Relaxed structures: Pm-3m SrTl(111) on Fm-3m BaF2(111)

4 cells of SrTl(111) on 7 of BaF2(111), with [01-1] along [2-31]; the film is strained by +0.9% and +0.9% in the plane and −0.2% along its normal. The learned potential PET-MAD placed the film on the substrate, for up to three pairs of terminations. DFT then relaxed up to 6 Å on each side of the interface, with the rest of the substrate held and the rest of the film rigid, and the same atoms of each slab alone.

The interface (42 Ba, 84 F, 20 Sr and 20 Tl atoms), relaxed in r2SCAN+rVV10:
166
Lattice="-2.1762 11.3079 0 -8.7048 -7.5386 0 0 0 46.08" pbc="T T F"
F -6.528 -3.771 7.116
F -8.704 -0.002 7.116
F -4.352 -0.002 7.116
F -6.528 3.768 7.116
F -2.176 3.768 7.116
F -4.352 7.537 7.116
F -2.176 11.306 7.116
Ba -8.708 -2.518 7.941
Ba -4.355 -2.518 7.941
Ba -6.532 1.251 7.941
Ba -2.179 1.251 7.941
Ba -8.708 5.02 7.941
Ba -4.355 5.02 7.941
Ba -2.179 8.79 7.941
F -8.706 -5.029 8.849
F -6.529 -1.26 8.849
F -2.177 -1.26 8.849
F -8.706 2.509 8.849
F -4.353 2.509 8.849
F -6.529 6.278 8.849
F -2.177 6.278 8.849
F -8.704 -2.511 10.585
F -4.352 -2.511 10.585
F -6.528 1.258 10.585
F -2.175 1.258 10.585
F -8.704 5.028 10.585
F -4.352 5.028 10.585
F -2.175 8.797 10.585
Ba -8.709 -5.026 11.495
Ba -6.533 -1.257 11.495
Ba -2.181 -1.257 11.495
Ba -8.709 2.512 11.495
Ba -4.357 2.512 11.495
Ba -6.533 6.282 11.495
Ba -2.181 6.282 11.495
F -6.529 -3.769 12.396
F -8.705 0 12.396
F -4.352 0 12.396
F 0 0 12.396
F -6.529 3.769 12.396
F -2.176 3.769 12.396
F -4.352 7.539 12.396
F -8.705 -5.026 14.173
F -6.529 -1.256 14.173
F -2.176 -1.256 14.173
F -8.705 2.513 14.173
F -4.352 2.513 14.173
F -6.529 6.282 14.173
F -2.176 6.282 14.173
Ba -6.529 -3.769 15.061
Ba -8.705 0 15.061
Ba -4.352 0 15.061
Ba 0 0 15.061
Ba -6.529 3.769 15.061
Ba -2.176 3.769 15.061
Ba -4.352 7.539 15.061
F -8.705 -2.513 15.95
F -4.352 -2.513 15.95
F -6.529 1.256 15.95
F -2.176 1.256 15.95
F -8.705 5.026 15.95
F -4.352 5.026 15.95
F -2.176 8.795 15.95
F -6.529 -3.769 17.727
F -8.705 0 17.727
F -4.352 0 17.727
F 0 0 17.727
F -6.529 3.769 17.727
F -2.176 3.769 17.727
F -4.352 7.539 17.727
Ba -8.705 -2.513 18.615
Ba -4.352 -2.513 18.615
Ba -6.529 1.256 18.615
Ba -2.176 1.256 18.615
Ba -8.705 5.026 18.615
Ba -4.352 5.026 18.615
Ba -2.176 8.795 18.615
F -8.705 -5.026 19.503
F -6.529 -1.256 19.503
F -2.176 -1.256 19.503
F -8.705 2.513 19.503
F -4.352 2.513 19.503
F -6.529 6.282 19.503
F -2.176 6.282 19.503
F -8.705 -2.513 21.28
F -4.352 -2.513 21.28
F -6.529 1.256 21.28
F -2.176 1.256 21.28
F -8.705 5.026 21.28
F -4.352 5.026 21.28
F -2.176 8.795 21.28
Ba -8.711 -5.024 22.135
Ba -2.151 -1.275 22.172
Ba -6.528 -1.237 22.177
Ba -8.686 2.497 22.192
Ba -4.367 2.484 22.22
Ba -6.515 6.319 22.178
Ba -2.217 6.283 22.169
F -8.762 -0.058 22.999
F -4.281 -0.042 23.019
F -6.514 3.842 23.004
F -6.518 -3.808 23.078
F -0.037 -0.004 23.084
F -2.189 3.814 23.092
F -4.355 7.571 23.205
F -6.502 1.249 24.559
F -8.762 -5.036 24.715
F -6.413 -1.47 24.804
F -8.894 2.548 24.82
F -2.255 -1.251 24.932
F -6.423 6.302 24.905
F -2.244 6.393 24.896
F -4.072 2.479 24.962
Ba -8.587 -0.017 25.57
Ba -4.491 -0.01 25.599
Ba -6.576 3.66 25.565
Ba -6.566 -3.901 25.712
Ba -0.046 0.069 25.735
Ba -2.07 3.91 25.741
Ba -4.35 7.585 25.916
F -8.588 -2.478 26.338
F -8.708 4.926 26.356
F -1.964 8.834 26.725
F -4.464 4.914 26.791
F -4.604 -2.471 26.97
F -0.908 2.138 27.298
Tl -6.499 1.305 28.637
Tl -1.963 -0.568 28.973
Sr -10.042 1.39 29.004
Sr -4.784 4.364 29.067
Tl -7.97 4.589 29.121
Sr -4.967 -1.854 29.249
Tl -1.806 5.747 29.157
Sr -0.592 2.53 29.543
Tl -3.949 1.37 30.605
Tl -4.359 7.52 30.631
Tl -8.037 -1.646 30.887
Tl -9.883 3.834 31.21
Sr -5.941 -4.528 32.022
Sr -7.092 1.46 32.008
Sr -2.716 4.737 32.214
Sr -1.936 -0.76 32.268
Tl -1.712 8.043 32.649
Tl -5.149 -1.249 33.016
Tl -0.486 2.338 33.215
Tl -5.98 4.39 33.228
Sr -8.214 -1.982 34.391
Sr -3.862 1.787 34.391
Sr -9.303 3.672 34.391
Sr -4.95 7.441 34.391
Tl -6.039 -4.494 35.555
Tl -1.686 -0.725 35.555
Tl -7.127 1.16 35.555
Tl -2.774 4.929 35.555
Sr -4.951 -1.35 36.701
Sr -0.599 2.419 36.701
Sr -6.039 4.304 36.701
Sr -1.687 8.073 36.701
Tl -8.218 -1.972 37.913
Tl -3.866 1.797 37.913
Tl -9.306 3.682 37.913
Tl -4.954 7.451 37.913
Sr -6.041 -4.49 38.969
Sr -1.689 -0.721 38.969
Sr -7.129 1.163 38.969
Sr -2.777 4.933 38.969

The strained slab of Pm-3m SrTl(111) alone (20 Sr and 20 Tl atoms), relaxed in r2SCAN+rVV10:
40
Lattice="-2.1762 11.3079 0 -8.7048 -7.5386 0 0 0 24" pbc="T T F"
Tl -6.021 -4.493 6.938
Tl -1.65 -0.739 6.938
Tl -7.084 1.171 6.938
Tl -2.739 4.926 6.939
Sr -4.925 -1.371 7.732
Sr -0.583 2.39 7.742
Sr -6.012 4.298 7.735
Sr -1.65 8.047 7.734
Tl -8.188 -2.012 8.67
Tl -3.849 1.77 8.675
Tl -9.276 3.65 8.664
Tl -4.917 7.431 8.682
Sr -6.021 -4.528 10.246
Sr -1.669 -0.755 10.246
Sr -7.114 1.125 10.246
Sr -2.757 4.896 10.247
Tl -4.936 -1.388 11.328
Tl -0.582 2.384 11.331
Tl -6.024 4.264 11.329
Tl -1.675 8.036 11.329
Sr -8.199 -2.014 12.487
Sr -3.847 1.755 12.487
Sr -9.287 3.64 12.487
Sr -4.935 7.409 12.487
Tl -6.023 -4.526 13.651
Tl -1.671 -0.757 13.651
Tl -7.111 1.128 13.651
Tl -2.759 4.897 13.651
Sr -4.936 -1.382 14.797
Sr -0.583 2.387 14.797
Sr -6.024 4.272 14.797
Sr -1.671 8.041 14.797
Tl -8.203 -2.004 16.009
Tl -3.85 1.765 16.009
Tl -9.291 3.65 16.009
Tl -4.938 7.419 16.009
Sr -6.026 -4.523 17.065
Sr -1.673 -0.753 17.065
Sr -7.114 1.131 17.065
Sr -2.761 4.901 17.065

The interface (42 Ba, 84 F, 20 Sr and 20 Tl atoms), relaxed in r2SCAN+rVV10:
166
Lattice="-2.1762 11.3079 0 -8.7048 -7.5386 0 0 0 46.08" pbc="T T F"
F -6.528 -3.771 6.968
F -8.704 -0.002 6.968
F -4.352 -0.002 6.968
F -6.528 3.768 6.968
F -2.176 3.768 6.968
F -4.352 7.537 6.968
F -2.176 11.306 6.968
Ba -8.708 -2.518 7.793
Ba -4.355 -2.518 7.793
Ba -6.532 1.251 7.793
Ba -2.179 1.251 7.793
Ba -8.708 5.02 7.793
Ba -4.355 5.02 7.793
Ba -2.179 8.79 7.793
F -8.706 -5.029 8.7
F -6.529 -1.26 8.7
F -2.177 -1.26 8.7
F -8.706 2.509 8.7
F -4.353 2.509 8.7
F -6.529 6.278 8.7
F -2.177 6.278 8.7
F -8.704 -2.511 10.437
F -4.352 -2.511 10.437
F -6.528 1.258 10.437
F -2.175 1.258 10.437
F -8.704 5.028 10.437
F -4.352 5.028 10.437
F -2.175 8.797 10.437
Ba -8.709 -5.026 11.347
Ba -6.533 -1.257 11.347
Ba -2.181 -1.257 11.347
Ba -8.709 2.512 11.347
Ba -4.357 2.512 11.347
Ba -6.533 6.282 11.347
Ba -2.181 6.282 11.347
F -6.529 -3.769 12.248
F -8.705 0 12.248
F -4.352 0 12.248
F 0 0 12.248
F -6.529 3.769 12.248
F -2.176 3.769 12.248
F -4.352 7.539 12.248
F -8.705 -5.026 14.025
F -6.529 -1.256 14.025
F -2.176 -1.256 14.025
F -8.705 2.513 14.025
F -4.352 2.513 14.025
F -6.529 6.282 14.025
F -2.176 6.282 14.025
Ba -6.529 -3.769 14.913
Ba -8.705 0 14.913
Ba -4.352 0 14.913
Ba 0 0 14.913
Ba -6.529 3.769 14.913
Ba -2.176 3.769 14.913
Ba -4.352 7.539 14.913
F -8.705 -2.513 15.801
F -4.352 -2.513 15.801
F -6.529 1.256 15.801
F -2.176 1.256 15.801
F -8.705 5.026 15.801
F -4.352 5.026 15.801
F -2.176 8.795 15.801
F -6.529 -3.769 17.578
F -8.705 0 17.578
F -4.352 0 17.578
F 0 0 17.578
F -6.529 3.769 17.578
F -2.176 3.769 17.578
F -4.352 7.539 17.578
Ba -8.705 -2.513 18.467
Ba -4.352 -2.513 18.467
Ba -6.529 1.256 18.467
Ba -2.176 1.256 18.467
Ba -8.705 5.026 18.467
Ba -4.352 5.026 18.467
Ba -2.176 8.795 18.467
F -8.705 -5.026 19.355
F -6.529 -1.256 19.355
F -2.176 -1.256 19.355
F -8.705 2.513 19.355
F -4.352 2.513 19.355
F -6.529 6.282 19.355
F -2.176 6.282 19.355
F -8.705 -2.513 21.132
F -4.352 -2.513 21.132
F -6.529 1.256 21.132
F -2.176 1.256 21.132
F -8.705 5.026 21.132
F -4.352 5.026 21.132
F -2.176 8.795 21.132
Ba -8.706 -5.02 22.041
Ba -6.505 -1.267 22.021
Ba -2.179 -1.275 22.049
Ba -8.715 2.514 21.979
Ba -4.344 2.523 22.019
Ba -6.523 6.298 22.049
Ba -2.201 6.28 22.054
F -6.499 -3.77 22.947
F -8.696 -0.013 22.874
F -6.55 3.783 22.931
F -2.191 3.784 22.943
F -2.196 11.261 22.913
F -4.302 0.038 22.952
F -4.382 7.545 23.01
F -8.709 -5.127 24.594
F -6.33 -1.255 24.647
F -8.763 2.524 24.618
F -4.328 2.598 24.679
F -2.307 6.317 24.718
F -2.191 -1.294 24.78
F -6.532 6.277 24.77
Ba -8.593 -0.061 25.452
Ba -6.658 3.744 25.523
Ba -6.518 -3.725 25.631
Ba -4.308 0.13 25.594
Ba -2.175 3.798 25.617
Ba -2.176 11.203 25.561
F -8.702 -2.532 25.805
Ba -4.37 7.493 25.801
F -6.509 1.289 25.965
F -4.322 -2.332 26.617
F -4.564 4.839 26.649
F -1.993 8.586 26.615
F -7.094 -6.004 26.746
F -1.555 1.537 26.768
Sr -8.675 -5.52 28.673
Sr -10.058 0.49 28.916
Sr -4.36 -1.801 28.974
Sr -5.16 4.255 28.956
Tl -7.691 -2.228 29.716
Tl -3.284 1.524 29.912
Tl -8.629 3.438 29.936
Tl -4.359 7.261 30.083
Sr -6.537 0.897 31.028
Sr -1.097 -0.894 31.224
Sr -2.082 4.699 31.168
Sr -7.649 6.567 31.181
Tl -8.679 -5.334 32.256
Tl -4.336 -1.553 32.34
Tl -9.768 0.372 32.319
Tl -5.407 4.029 32.313
Sr -7.596 -2.184 33.448
Sr -3.26 1.57 33.495
Sr -8.677 3.446 33.497
Sr -4.336 7.207 33.499
Tl -6.518 0.93 34.607
Tl -2.166 4.7 34.607
Tl -7.606 6.584 34.607
Tl -3.254 10.354 34.607
Sr -8.691 -5.354 35.745
Sr -4.339 -1.585 35.745
Sr -9.779 0.3 35.745
Sr -5.427 4.069 35.745
Tl -7.602 -2.204 37.283
Tl -3.25 1.566 37.283
Tl -8.69 3.45 37.283
Tl -4.338 7.22 37.283
Sr -6.514 0.938 38.224
Sr -2.162 4.707 38.224
Sr -7.602 6.591 38.224
Sr -3.25 10.361 38.224
Tl -8.693 -5.337 39.033
Tl -4.34 -1.568 39.033
Tl -9.781 0.317 39.033
Tl -5.428 4.086 39.033

The strained slab of Pm-3m SrTl(111) alone (20 Sr and 20 Tl atoms), relaxed in r2SCAN+rVV10:
40
Lattice="-2.1762 11.3079 0 -8.7048 -7.5386 0 0 0 24" pbc="T T F"
Sr -8.693 -5.345 6.929
Sr -4.341 -1.575 6.929
Sr -9.781 0.309 6.929
Sr -5.429 4.079 6.929
Tl -7.601 -2.2 8
Tl -3.248 1.569 8
Tl -8.689 3.454 8
Tl -4.336 7.223 8
Sr -6.515 0.935 9.202
Sr -2.162 4.704 9.202
Sr -7.603 6.589 9.202
Sr -3.25 10.358 9.202
Tl -8.689 -5.348 10.342
Tl -4.337 -1.579 10.342
Tl -9.777 0.306 10.342
Tl -5.425 4.075 10.342
Sr -7.601 -2.208 11.555
Sr -3.249 1.562 11.555
Sr -8.689 3.446 11.555
Sr -4.337 7.216 11.555
Tl -6.512 0.936 12.645
Tl -2.16 4.705 12.645
Tl -7.601 6.59 12.645
Tl -3.248 10.359 12.645
Sr -8.686 -5.349 13.784
Sr -4.333 -1.579 13.784
Sr -9.774 0.305 13.784
Sr -5.421 4.074 13.784
Tl -7.597 -2.198 15.322
Tl -3.244 1.571 15.322
Tl -8.685 3.456 15.322
Tl -4.332 7.225 15.322
Sr -6.508 0.943 16.262
Sr -2.156 4.712 16.262
Sr -7.596 6.597 16.262
Sr -3.244 10.366 16.262
Tl -8.687 -5.332 17.071
Tl -4.335 -1.562 17.071
Tl -9.775 0.322 17.071
Tl -5.423 4.092 17.071
